Relaxed structures: P21/m In6S7(001) on P4mm BaTiO3(210)

1 cell of In6S7(001) on 1 of BaTiO3(210), with [010] along [001]; the film is strained by +3.9% and −2.6% in the plane and −0.5% along its normal. The learned potential PET-MAD placed the film on the substrate, for up to three pairs of terminations. DFT then relaxed up to 6 Å on each side of the interface, with the rest of the substrate held and the rest of the film rigid, and the same atoms of each slab alone.

The strained slab of P21/m In6S7(001) alone (24 In and 28 S atoms), relaxed in r2SCAN+rVV10:
52
Lattice="4.0379 0 0 0 8.891 0 0 0 48" pbc="T T F"
S 3.908 2.996 7.331
In 1.892 4.409 8.335
S 3.913 6.078 8.6
In 3.911 1.716 9.492
In 3.914 7.948 10.259
S 1.891 2.996 10.473
S 1.895 7.207 11.686
In 3.923 4.753 12.048
S 3.913 1.128 13.027
In 1.894 8.623 13.855
S 1.896 3.976 14.105
In 3.915 2.563 15.109
S 3.917 7.043 15.09
In 1.896 5.46 16.134
S 1.898 0.974 16.154
S 3.916 4.045 17.14
In 3.915 8.291 17.387
S 1.898 6.896 18.215
S 3.917 0.949 19.445
In 1.897 3.539 19.357
In 1.896 0.116 20.81
S 3.916 5.145 21.063
In 1.897 6.513 21.958
S 1.898 2.105 22.479
In 3.914 3.735 23.236
S 3.915 8.239 23.882
S 1.895 5.221 24.113
In 1.896 0.826 24.765
S 3.913 2.462 25.523
In 3.912 6.935 26.028
S 1.894 8.306 26.932
In 3.916 4.449 27.195
In 3.905 1.016 28.639
S 1.895 3.611 28.557
S 3.913 6.56 29.784
In 1.894 5.164 30.612
S 1.896 0.517 30.862
S 3.917 3.584 31.847
In 3.915 7.995 31.866
In 1.896 2.002 32.892
S 1.898 6.406 32.912
S 3.916 0.586 33.897
In 3.915 4.832 34.144
S 1.898 3.437 34.972
In 1.916 8.687 35.913
S 3.916 6.243 36.335
S 3.909 1.546 37.526
In 1.897 5.486 37.746
In 1.891 2.83 38.498
S 1.895 7.338 39.43
In 3.909 0.126 39.646
S 1.883 1.549 40.654

The interface (11 Ba, 24 In, 33 O, 28 S and 11 Ti atoms), relaxed in r2SCAN+rVV10:
107
Lattice="4.0379 0 0 0 8.891 0 0 0 67.2" pbc="T T F"
O 1.963 1.147 7.039
Ba 4.011 5.435 7.171
O 3.969 2.899 7.827
O 1.975 7.042 7.893
Ti 2.055 2.573 8.016
Ba 0.012 0.02 8.471
O 1.955 4.552 8.626
Ti 2.047 6.312 9.603
O 3.962 6.265 9.634
O 1.974 1.81 9.678
O 1.954 8.04 10.521
Ba 0.009 3.605 10.573
Ti 2.115 0.859 11.439
O 3.939 0.886 11.4
O 1.971 5.321 11.44
O 1.974 2.667 12.31
Ba 0.013 7.113 12.31
O 1.974 0 13.199
Ti 2.087 4.446 13.199
O 3.953 4.446 13.199
Ba 0.013 1.778 14.088
O 1.974 6.224 14.088
O 1.974 3.556 14.977
Ti 2.087 8.002 14.977
O 3.953 8.002 14.977
O 1.974 0.889 15.866
Ba 0.013 5.335 15.866
Ti 2.087 2.667 16.755
O 3.953 2.667 16.755
O 1.974 7.113 16.755
Ba 0.013 0 17.644
O 1.974 4.446 17.644
O 1.974 1.778 18.533
Ti 2.087 6.224 18.533
O 3.953 6.224 18.533
Ba 0.013 3.556 19.422
O 1.974 8.002 19.422
Ti 2.087 0.889 20.311
O 3.953 0.889 20.311
O 1.974 5.335 20.311
O 1.972 2.677 21.204
Ba 0.014 7.136 21.22
O 1.971 0.004 22.066
Ti 2.101 4.489 22.066
O 3.936 4.453 22.109
Ba 0.026 1.721 22.917
O 1.949 6.181 23.018
O 3.916 7.954 23.822
O 1.951 3.572 23.887
Ti 2.119 7.997 23.951
O 1.936 0.846 24.725
Ba 4.035 5.385 24.84
Ti 2.148 2.536 25.392
O 3.92 2.678 25.489
O 1.952 7.104 25.665
S 1.889 4.081 27.219
In 1.842 7.912 27.545
S 3.855 0.448 27.939
In 3.881 4.589 28.803
S 1.791 6.32 29.513
In 3.851 2.112 30.016
S 1.828 1.202 31.322
In 3.905 7.575 31.431
S 3.831 4.175 32.559
In 1.812 2.778 33.387
S 1.814 7.022 33.637
S 3.834 1.198 34.622
In 3.833 5.609 34.641
S 1.816 4.02 35.687
In 1.814 8.507 35.666
S 3.833 7.091 36.672
In 3.833 2.447 36.919
S 1.815 1.051 37.747
In 1.815 6.585 38.889
S 3.835 3.995 38.977
In 1.813 3.162 40.342
S 3.833 8.191 40.595
In 1.815 0.669 41.49
S 1.816 5.151 42.011
In 3.832 6.781 42.768
S 3.833 2.394 43.414
S 1.813 8.268 43.645
In 1.814 3.872 44.297
S 3.83 5.508 45.055
In 3.829 1.09 45.56
S 1.812 2.461 46.464
In 3.834 7.496 46.727
S 1.812 6.657 48.089
In 3.823 4.062 48.172
S 3.831 0.716 49.316
In 1.812 8.21 50.144
S 1.814 3.563 50.394
In 3.833 2.15 51.398
S 3.834 6.63 51.379
S 1.816 0.561 52.444
In 1.814 5.048 52.424
S 3.833 3.632 53.429
In 3.833 7.879 53.676
S 1.815 6.483 54.504
In 1.834 2.842 55.445
S 3.834 0.398 55.867
S 3.827 4.592 57.058
In 1.815 8.533 57.278
In 1.808 5.877 58.03
S 1.813 1.494 58.962
In 3.827 3.172 59.178
S 1.801 4.596 60.186
